Relaxed surfaces of YGa2 (P6/mmm)

Miller indices refer to the conventional cell with roughly a = 4.2 Å, c = 4.1 Å. A slab's termination, or an adsorbate's site, needn't be the most stable one. Unless it was free, the lattice is the bulk crystal's, which may come from another functional.

A (10-11) slab (12 Ga and 6 Y atoms), relaxed in r2SCAN+rVV10:
18
Lattice="4.1648 0 0 2.0824 5.4683 0 0 0 29.7587" pbc="T T F"
Ga 2.082 1.073 7.725
Y 4.165 3.115 8.14
Ga 2.082 5.452 8.434
Ga 2.082 3.836 10.313
Y 2.082 0.674 10.829
Ga 4.165 3.085 11.301
Ga 4.165 1.433 13.041
Y 2.082 3.799 13.521
Ga 2.082 0.682 13.985
Ga 4.165 4.538 15.774
Y 4.165 1.422 16.238
Ga 2.082 3.787 16.718
Ga 2.082 2.135 18.457
Y 4.165 4.547 18.929
Ga 4.165 1.384 19.445
Ga 2.082 5.237 21.325
Y 2.082 2.105 21.619
Ga 4.165 4.148 22.034

A (11-20) slab (28 Ga and 14 Y atoms), relaxed in r2SCAN+rVV10:
42
Lattice="7.2137 0 0 0 8.2203 0 0 0 27.7944" pbc="T T F"
Ga 4.81 1.607 7.374
Ga 2.397 2.48 7.374
Ga 2.397 5.717 7.374
Ga 4.81 6.59 7.374
Y 7.101 4.098 7.661
Y 0.106 8.208 7.661
Ga 1.237 2 9.622
Ga 5.97 2.086 9.622
Ga 5.97 6.111 9.622
Ga 1.237 6.196 9.622
Y 3.64 4.098 9.783
Y 3.567 8.208 9.783
Y 7.2 4.098 11.746
Y 0.007 8.208 11.746
Ga 4.821 2.033 11.782
Ga 2.387 2.053 11.782
Ga 2.387 6.143 11.782
Ga 4.821 6.163 11.782
Ga 6.013 1.981 13.873
Ga 1.194 2.105 13.873
Y 3.608 4.098 13.873
Ga 1.194 6.091 13.873
Ga 6.013 6.216 13.873
Y 3.599 8.208 13.873
Ga 4.821 2.033 15.963
Ga 2.387 2.053 15.963
Y 7.2 4.098 15.999
Ga 2.387 6.143 15.963
Ga 4.821 6.163 15.963
Y 0.007 8.208 15.999
Y 3.64 4.098 17.962
Y 3.567 8.208 17.962
Ga 1.237 2 18.123
Ga 5.97 2.086 18.123
Ga 5.97 6.111 18.123
Ga 1.237 6.196 18.123
Y 7.101 4.098 20.084
Y 0.106 8.208 20.084
Ga 4.81 1.607 20.371
Ga 2.397 2.48 20.371
Ga 2.397 5.717 20.371
Ga 4.81 6.59 20.371

A (21-31) slab (20 Ga and 10 Y atoms), relaxed in r2SCAN+rVV10:
30
Lattice="5.8514 0 0 -1.5595 8.1547 0 0 0 27.3768" pbc="T T F"
Ga 2.091 8.101 7.688
Ga 2.931 5.77 7.944
Y 2.791 2.747 7.983
Ga -0.123 2.127 8.631
Ga 1.515 0.306 9.244
Y -0.072 5.253 9.161
Ga 2.843 4.751 10.212
Ga 4.38 2.86 10.626
Y 2.848 7.848 10.583
Ga -0.102 7.378 11.463
Y 1.396 2.347 11.735
Ga 1.348 5.502 11.966
Ga 4.341 1.823 12.828
Y 4.288 4.97 13.042
Ga 4.279 8.12 13.26
Ga 1.34 4.431 14.116
Y 1.331 7.582 14.335
Ga 2.838 2.574 14.549
Ga 4.271 7.05 15.411
Y -0.068 2.05 15.642
Ga -0.13 5.174 15.913
Ga 2.799 1.537 16.751
Y 2.772 4.704 16.794
Ga 2.777 7.801 17.165
Ga -0.187 4.091 18.133
Y -0.16 7.298 18.216
Ga 1.451 2.27 18.746
Y 4.388 1.651 19.394
Ga 2.689 6.782 19.432
Ga 3.528 4.45 19.688

A (21-32) slab (40 Ga and 20 Y atoms), relaxed in r2SCAN+rVV10:
60
Lattice="5.8514 0 0 0.1546 18.5763 0 0 0 26.6603" pbc="T T F"
Y 6.001 18.556 7.926
Ga 1.474 16 8.111
Ga 0.671 6.976 8.306
Ga 3.058 17.86 8.315
Ga 2.26 8.825 8.579
Y 4.196 5.399 8.848
Y 4.586 14.975 8.855
Ga 5.65 2.787 9.063
Ga 5.809 12.267 9.126
Ga 1.308 4.681 9.441
Ga 1.667 13.967 9.44
Ga 4.507 8.255 9.903
Y 3.181 11.241 9.889
Y 2.892 1.83 9.961
Ga 0.33 10.09 10.287
Ga 4.513 17.655 10.342
Ga 5.808 1.005 10.766
Y 1.578 7.322 11.217
Y 1.639 16.723 11.154
Ga 2.897 4.624 11.419
Ga 3.134 13.928 11.408
Ga 4.43 6.526 11.769
Ga 4.53 15.827 11.908
Y 0.041 3.696 12.199
Y 0.242 13.013 12.202
Ga 1.568 10.187 12.46
Ga 1.517 0.883 12.6
Ga 3.106 12.008 12.882
Ga 3.01 2.779 12.979
Y 4.57 9.229 13.234
Y 4.555 18.561 13.426
Ga 0.109 6.435 13.681
Ga 0.167 15.783 13.778
Ga 1.602 8.331 14.06
Ga 1.706 17.603 14.201
Y 3.078 5.518 14.461
Y 3.032 14.777 14.458
Ga 4.595 11.963 14.753
Ga 4.54 2.689 14.891
Ga 0.222 4.59 15.241
Ga 0.139 13.863 15.253
Y 1.541 1.892 15.443
Y 1.635 11.068 15.506
Ga 3.162 8.209 15.894
Ga 4.612 10.135 16.318
Ga 2.944 17.7 16.373
Y 0.227 7.384 16.699
Ga 4.463 0.959 16.758
Y 5.944 16.549 16.771
Ga 1.811 4.534 17.219
Ga 1.607 13.823 17.22
Ga 3.316 15.523 17.534
Ga 3.321 6.427 17.597
Y 4.775 3.816 17.812
Y 4.539 12.815 17.806
Ga 0.859 0.389 18.081
Ga 0.215 9.931 18.345
Ga 2.448 2.238 18.355
Ga 1.8 11.79 18.549
Y 3.124 9.235 18.734

A (22-41) slab (44 Ga and 22 Y atoms), relaxed in r2SCAN+rVV10:
66
Lattice="9.2152 0 0 3.5683 13.2763 0 0 0 26.4025" pbc="T T F"
Ga 4.463 8.392 7.69
Ga 3.533 10.64 7.723
Y 9.185 0.221 8.296
Y 6.56 6.478 8.291
Ga 6.938 9.429 8.404
Ga 5.948 11.739 8.389
Ga 1.03 3.025 8.517
Ga 9.428 5.357 8.546
Y 3.606 1.518 9.232
Y 10.064 8.246 9.152
Ga 3.6 6.709 9.44
Ga 6.478 0.282 9.472
Ga 4.741 4.482 9.502
Ga 10.949 11.254 9.471
Y 7.362 3.124 10.227
Y 4.512 9.743 10.502
Ga 0.89 1.739 10.688
Ga 8.261 6.072 10.681
Ga 7.36 8.38 10.656
Ga 5.468 12.758 10.662
Y 8.138 11.32 11.068
Y 1.817 4.664 11.178
Ga 5.509 0.994 11.61
Ga 4.559 3.249 11.612
Ga 2.696 7.648 11.594
Ga 10.921 9.92 11.585
Y 5.461 6.242 12.178
Y 11.843 12.884 12.194
Ga 9.179 2.6 12.749
Ga 5.405 11.472 12.746
Ga 8.298 4.84 12.771
Ga 6.424 9.234 12.764
Y 2.725 1.159 13.201
Y 9.117 7.797 13.201
Ga 2.595 6.36 13.638
Ga 9.936 10.755 13.631
Ga 3.614 4.123 13.657
Ga 9.055 12.994 13.654
Y 6.391 2.711 14.209
Y 3.558 9.353 14.225
Ga 9.156 1.325 14.792
Ga 7.313 5.674 14.818
Ga 6.323 7.947 14.809
Ga 4.46 12.346 14.791
Y 7.202 10.931 15.224
Y 10.096 4.275 15.335
Ga 4.56 0.579 15.715
Ga 3.551 2.836 15.74
Ga 10.874 7.215 15.746
Ga 9.973 9.522 15.721
Y 4.507 5.851 15.901
Y 10.872 12.471 16.175
Ga 8.187 2.037 16.93
Ga 7.285 4.34 16.931
Ga 4.278 11.112 16.901
Ga 5.419 8.886 16.963
Y 1.844 0.8 17.171
Y 8.17 7.348 17.251
Ga 8.806 10.238 17.856
Ga 7.989 12.57 17.885
Ga 3.071 3.856 18.013
Ga 2.081 6.166 17.998
Y 5.48 2.097 18.106
Y 2.459 9.117 18.111
Ga 5.486 4.954 18.679
Ga 4.556 7.203 18.713

A (11-22) slab (40 Ga and 20 Y atoms), relaxed in r2SCAN+rVV10:
60
Lattice="5.8514 0 0 0 14.4273 0 0 0 29.9273" pbc="T T F"
Ga 4.688 9.6 7.764
Y 1.522 10.821 7.799
Ga 4.688 12.041 7.764
Ga 2.935 8.383 9.008
Ga 2.935 13.258 9.008
Y 5.841 7.263 9.145
Y 5.841 14.378 9.145
Ga 3.186 1.251 9.17
Ga 3.186 5.962 9.17
Ga 1.455 2.388 10.471
Y 4.352 3.607 10.532
Ga 1.455 4.826 10.471
Ga 1.473 9.596 10.6
Ga 1.473 12.045 10.6
Y 4.321 10.821 10.659
Ga 5.843 1.218 12.034
Ga 5.843 5.996 12.034
Ga 5.804 8.413 12.045
Ga 5.804 13.228 12.045
Y 2.863 7.234 12.067
Y 2.863 14.407 12.067
Y 1.405 3.607 13.437
Ga 4.323 2.408 13.484
Ga 4.323 4.806 13.484
Ga 4.321 9.615 13.504
Y 1.414 10.821 13.49
Ga 4.321 12.026 13.504
Y 5.774 0.013 14.964
Ga 2.848 1.222 14.964
Ga 2.848 5.992 14.964
Y 5.774 7.2 14.964
Ga 2.848 8.403 14.964
Ga 2.848 13.238 14.964
Ga 1.373 2.408 16.443
Ga 1.373 4.806 16.443
Ga 1.376 9.615 16.423
Y 4.283 10.821 16.437
Ga 1.376 12.026 16.423
Y 4.292 3.607 16.49
Ga 5.705 1.218 17.893
Ga 5.705 5.996 17.893
Y 2.834 7.234 17.861
Ga 5.744 8.413 17.882
Ga 5.744 13.228 17.882
Y 2.834 14.407 17.861
Ga 4.223 9.596 19.327
Y 1.376 10.821 19.268
Ga 4.223 12.045 19.327
Y 1.345 3.607 19.395
Ga 4.241 2.388 19.457
Ga 4.241 4.826 19.457
Ga 2.511 1.251 20.757
Ga 2.511 5.962 20.757
Y 5.708 7.263 20.782
Y 5.708 14.378 20.782
Ga 2.762 8.383 20.919
Ga 2.762 13.258 20.919
Y 4.175 10.821 22.128
Ga 1.009 9.6 22.163
Ga 1.009 12.041 22.163

A (21-30) slab (40 Ga and 20 Y atoms), relaxed in r2SCAN+rVV10 with the first 24 atoms held:
60
Lattice="8.2203 0 0 0 11.0191 0 0 0 28.4781" pbc="T T F"
Ga 2.055 9.445 11.74
Ga 6.165 9.445 11.74
Ga 2.055 7.084 12.194
Ga 6.165 7.084 12.194
Y 0 4.722 12.649
Y 4.11 4.722 12.649
Ga 2.055 2.361 13.103
Ga 6.165 2.361 13.103
Ga 2.055 0 13.557
Ga 6.165 0 13.557
Y 0 8.658 14.012
Y 4.11 8.658 14.012
Ga 2.055 6.297 14.466
Ga 6.165 6.297 14.466
Ga 2.055 3.935 14.921
Ga 6.165 3.935 14.921
Y 0 1.574 15.375
Y 4.11 1.574 15.375
Ga 2.055 10.232 15.83
Ga 6.165 10.232 15.83
Ga 2.055 7.871 16.284
Ga 6.165 7.871 16.284
Y 0 5.51 16.738
Y 4.11 5.51 16.738
Ga 1.365 5.922 7.713
Ga 6.855 5.922 7.713
Ga 2.628 8.012 7.877
Ga 5.592 8.012 7.877
Y 4.11 4.183 8.548
Ga 2.685 1.567 8.75
Ga 5.536 1.567 8.75
Y 0 3.557 8.664
Ga 1.938 10.218 9.29
Ga 6.282 10.218 9.29
Y 0 7.917 9.942
Ga 2.061 5.54 10.255
Ga 6.159 5.54 10.255
Y 4.11 7.864 10.311
Ga 2.032 3.08 10.766
Ga 6.189 3.08 10.766
Y 0 0.755 11.304
Y 4.11 0.726 11.426
Ga 2.053 3.155 17.229
Ga 6.167 3.155 17.229
Ga 2.102 0.733 17.742
Ga 6.118 0.733 17.742
Y 0 9.365 18.023
Y 4.11 9.447 18.065
Ga 2.065 7.109 18.559
Ga 6.155 7.109 18.559
Ga 2.06 4.671 19.224
Ga 6.161 4.671 19.224
Y 4.11 2.32 19.353
Y 0 2.44 19.382
Ga 1.584 0.067 20.172
Ga 6.636 0.067 20.172
Y 0 6.537 20.547
Y 4.11 6.371 20.596
Ga 2.315 8.695 20.597
Ga 5.905 8.695 20.597

A (11-21) slab (32 Ga and 16 Y atoms), relaxed in r2SCAN+rVV10:
48
Lattice="5.8514 0 0 -2.8098 11.3605 0 0 0 30.1608" pbc="T T F"
Ga -0.584 8.079 7.83
Ga 0.967 9.971 7.854
Y 0.235 0.082 8.689
Y 4.225 5.58 8.727
Ga 1.319 6.387 9.144
Ga 2.935 8.393 9.2
Ga 3.136 0.665 9.419
Ga 4.618 2.613 9.374
Y 1.476 3.435 10.429
Y 0.037 9.1 10.654
Ga 4.394 4.139 11.328
Ga 0.061 6.073 11.3
Ga 3.037 9.801 11.323
Ga 1.535 0.381 11.352
Y 4.404 1.156 12.295
Y 2.933 6.847 12.265
Ga 1.444 1.926 13.21
Ga 2.913 3.826 13.212
Ga 0.05 7.564 13.243
Ga 1.54 9.508 13.228
Y -0.006 4.578 14.141
Y -1.396 10.264 14.166
Ga -0.033 1.563 15.08
Ga 2.92 5.338 15.081
Ga -1.466 7.239 15.066
Ga 1.544 11.023 15.094
Y 2.893 2.323 16.019
Y 1.473 7.998 15.995
Ga -0.026 3.075 16.949
Ga -1.463 8.754 16.933
Ga 0.028 10.698 16.917
Ga 1.443 4.975 16.951
Y 5.806 0.054 17.896
Y 4.334 5.745 17.866
Ga 4.345 2.762 18.833
Ga 1.352 6.52 18.808
Ga 2.892 8.46 18.838
Ga 2.826 0.828 18.861
Y 0.04 9.161 19.506
Y 1.411 3.466 19.732
Ga -0.249 6.236 20.742
Ga 4.12 4.288 20.786
Ga 1.568 0.514 21.017
Ga 2.993 9.868 20.961
Y 4.513 1.321 21.434
Y 2.652 6.819 21.472
Ga -0.89 8.291 22.307
Ga 0.661 10.183 22.331

A (30-32) slab (20 Ga and 10 Y atoms), relaxed in r2SCAN+rVV10:
30
Lattice="4.1648 0 0 0 14.2856 0 0 0 24.6396" pbc="T T F"
Ga 2.082 1.77 7.726
Ga 2.082 6.305 7.743
Y 0 3.846 7.848
Ga 0 0.71 8.498
Ga 0 10.475 8.609
Y 2.082 12.593 8.619
Ga 2.082 9.273 9.292
Ga 2.082 4.791 9.843
Y 0 7.128 9.837
Ga 0 13.659 10.601
Y 2.082 1.756 10.859
Ga 0 4.226 10.975
Y 0 10.614 11.657
Ga 2.082 13.074 11.708
Ga 2.082 8.383 11.787
Ga 0 2.842 12.932
Ga 0 7.534 12.853
Y 2.082 5.303 12.982
Ga 2.082 11.691 13.665
Y 0 14.16 13.78
Ga 2.082 2.258 14.039
Y 2.082 8.788 14.802
Ga 0 11.126 14.797
Ga 0 6.644 15.348
Y 0 3.324 16.02
Ga 2.082 5.442 16.031
Ga 2.082 0.922 16.142
Y 2.082 12.071 16.792
Ga 0 9.612 16.897
Ga 0 14.147 16.913

A (31-40) slab (44 Ga and 22 Y atoms), relaxed in r2SCAN+rVV10:
66
Lattice="8.2203 0 0 0 15.0165 0 0 0 25.9705" pbc="T T F"
Ga 1.469 12.399 7.905
Ga 6.756 12.399 7.905
Ga 2.447 10.119 8.024
Ga 5.779 10.119 8.024
Y 0.003 4.077 8.183
Y 4.113 3.845 8.272
Ga 1.713 1.765 8.364
Ga 6.513 1.765 8.364
Ga 2.518 14.483 8.966
Ga 5.707 14.483 8.966
Y 4.113 7.977 9.091
Y 0.003 8.174 9.055
Ga 2.053 5.798 9.411
Ga 6.172 5.798 9.411
Y 4.113 12.095 9.942
Ga 2.048 3.447 10.32
Ga 6.177 3.447 10.32
Y 0.003 12.045 10.365
Ga 2.055 9.848 10.57
Ga 6.171 9.848 10.57
Y 0.003 1.129 10.979
Y 4.113 1.229 11.003
Ga 2.039 7.47 11.252
Ga 6.186 7.47 11.252
Ga 2.072 13.896 11.474
Ga 6.154 13.896 11.474
Y 0.003 5.202 11.913
Y 4.113 5.174 11.961
Ga 2.172 11.573 12.327
Ga 6.054 11.573 12.327
Ga 2.029 2.908 12.678
Ga 6.197 2.908 12.678
Y 0.003 9.285 12.908
Y 4.113 9.196 13.012
Ga 2.087 0.557 13.242
Ga 6.139 0.557 13.242
Ga 1.943 6.908 13.593
Ga 6.282 6.908 13.593
Y 0.003 13.307 13.958
Y 4.113 13.279 14.006
Ga 2.044 4.585 14.445
Ga 6.182 4.585 14.445
Ga 2.076 11.011 14.668
Ga 6.149 11.011 14.668
Y 0.003 2.236 14.917
Y 4.113 2.336 14.941
Ga 2.061 8.633 15.349
Ga 6.165 8.633 15.349
Ga 2.067 0.017 15.599
Ga 6.159 0.017 15.599
Y 4.113 6.436 15.555
Y 0.003 6.386 15.978
Ga 2.062 12.683 16.509
Ga 6.163 12.683 16.509
Y 0.003 10.504 16.829
Y 4.113 10.307 16.865
Ga 1.597 3.998 16.954
Ga 6.628 3.998 16.954
Ga 2.403 1.7 17.556
Ga 5.823 1.7 17.556
Y 0.003 14.636 17.647
Y 4.113 14.404 17.737
Ga 1.669 8.362 17.896
Ga 6.557 8.362 17.896
Ga 2.646 6.082 18.015
Ga 5.58 6.082 18.015

A (10-12) slab (36 Ga and 18 Y atoms), relaxed in r2SCAN+rVV10 with the first 24 atoms held:
54
Lattice="4.1648 0 0 0 16.6049 0 0 0 31.3702" pbc="T T F"
Ga 2.082 4.097 12.412
Ga 2.082 12.399 12.412
Y 2.082 7.203 13.007
Y 2.082 15.506 13.007
Ga 2.082 2.008 13.602
Ga 2.082 10.31 13.602
Ga 0 0.963 14.197
Ga 0 9.265 14.197
Y 0 4.069 14.792
Y 0 12.372 14.792
Ga 0 7.176 15.388
Ga 0 15.479 15.388
Ga 2.082 6.131 15.983
Ga 2.082 14.434 15.983
Y 2.082 0.936 16.578
Y 2.082 9.238 16.578
Ga 2.082 4.042 17.173
Ga 2.082 12.345 17.173
Ga 0 2.998 17.768
Ga 0 11.3 17.768
Y 0 6.104 18.363
Y 0 14.407 18.363
Ga 0 0.908 18.959
Ga 0 9.211 18.959
Y 0 0.158 7.955
Ga 0 3.437 8.424
Ga 2.082 2.145 8.552
Ga 0 11.942 8.552
Ga 2.082 10.712 9.121
Y 2.082 5.185 9.476
Y 2.082 13.646 9.493
Ga 2.082 0.055 10.011
Ga 2.082 8.395 10.075
Ga 0 7.247 10.466
Ga 0 15.633 10.747
Y 0 2.056 11.245
Y 0 10.28 11.252
Ga 0 5.179 11.793
Ga 0 13.446 11.784
Ga 2.082 8.128 19.578
Ga 2.082 16.466 19.586
Y 2.082 3.027 20.118
Y 2.082 11.251 20.125
Ga 2.082 14.279 20.623
Ga 2.082 6.061 20.904
Ga 0 4.913 21.296
Ga 0 13.253 21.359
Y 0 8.122 21.895
Y 0 16.267 21.877
Ga 0 2.595 22.25
Ga 2.082 1.365 22.818
Ga 0 11.163 22.818
Ga 2.082 9.871 22.947
Y 2.082 13.149 23.416

A (10-10) slab (16 Ga and 8 Y atoms), relaxed in r2SCAN+rVV10:
24
Lattice="4.1648 0 0 0 8.2203 0 0 0 29.7273" pbc="T T F"
Y 0 0 7.818
Ga 2.082 1.724 8.747
Ga 2.082 6.497 8.747
Ga 0 2.299 9.938
Ga 0 5.921 9.938
Y 2.082 4.11 11.296
Y 2.082 0 11.364
Ga 0 2.035 12.419
Ga 0 6.185 12.419
Ga 2.082 2.08 13.66
Ga 2.082 6.14 13.66
Y 0 0 14.826
Y 0 4.11 14.902
Ga 2.082 2.03 16.067
Ga 2.082 6.19 16.067
Ga 0 2.075 17.309
Ga 0 6.145 17.309
Y 2.082 0 18.432
Y 2.082 4.11 18.364
Ga 0 1.811 19.79
Ga 0 6.41 19.79
Ga 2.082 2.387 20.98
Ga 2.082 5.834 20.98
Y 0 4.11 21.91

A (0001) slab (8 Ga and 4 Y atoms), relaxed in r2SCAN+rVV10 with the first 6 atoms held:
12
Lattice="4.1648 0 0 -2.0824 3.6068 0 0 0 29.6855" pbc="T T F"
Y 0 0 11.76
Ga 2.082 1.202 13.815
Ga 0 2.405 13.815
Y 0 0 15.87
Ga 2.082 1.202 17.925
Ga 0 2.405 17.925
Y 0 0 7.811
Ga 2.082 1.202 9.682
Ga 0 2.405 9.682
Y 0 0 20.021
Ga 2.082 1.202 21.795
Ga 0 2.405 21.795

A (20-23) slab (20 Ga and 10 Y atoms), relaxed in r2SCAN+rVV10 with the first 10 atoms held:
30
Lattice="4.1648 0 0 2.0824 13.5888 0 0 0 26.0276" pbc="T T F"
Ga 4.165 5.644 11.105
Ga 2.082 4.687 11.832
Y 2.082 7.845 12.014
Ga 2.082 11.003 12.196
Ga 4.165 10.045 12.923
Y 4.165 13.203 13.105
Ga 2.082 2.772 13.287
Ga 4.165 1.815 14.014
Y 4.165 4.973 14.196
Ga 4.165 8.131 14.377
Y 4.165 0.237 7.916
Ga 4.165 3.547 8.031
Ga 2.082 2.252 8.275
Y 2.082 5.435 8.827
Ga 2.082 8.833 9.035
Ga 4.165 7.614 9.528
Y 4.165 10.722 9.869
Ga 2.082 0.322 9.988
Ga 2.082 12.917 10.751
Y 4.165 2.467 10.967
Ga 2.082 7.083 15.09
Y 2.082 10.392 15.221
Ga 2.082 13.491 15.569
Ga 4.165 12.41 16.149
Y 2.082 2.063 16.347
Ga 2.082 5.113 16.612
Ga 4.165 3.922 17.161
Y 4.165 7.227 17.406
Ga 4.165 10.196 17.351
Ga 2.082 9.072 18.076
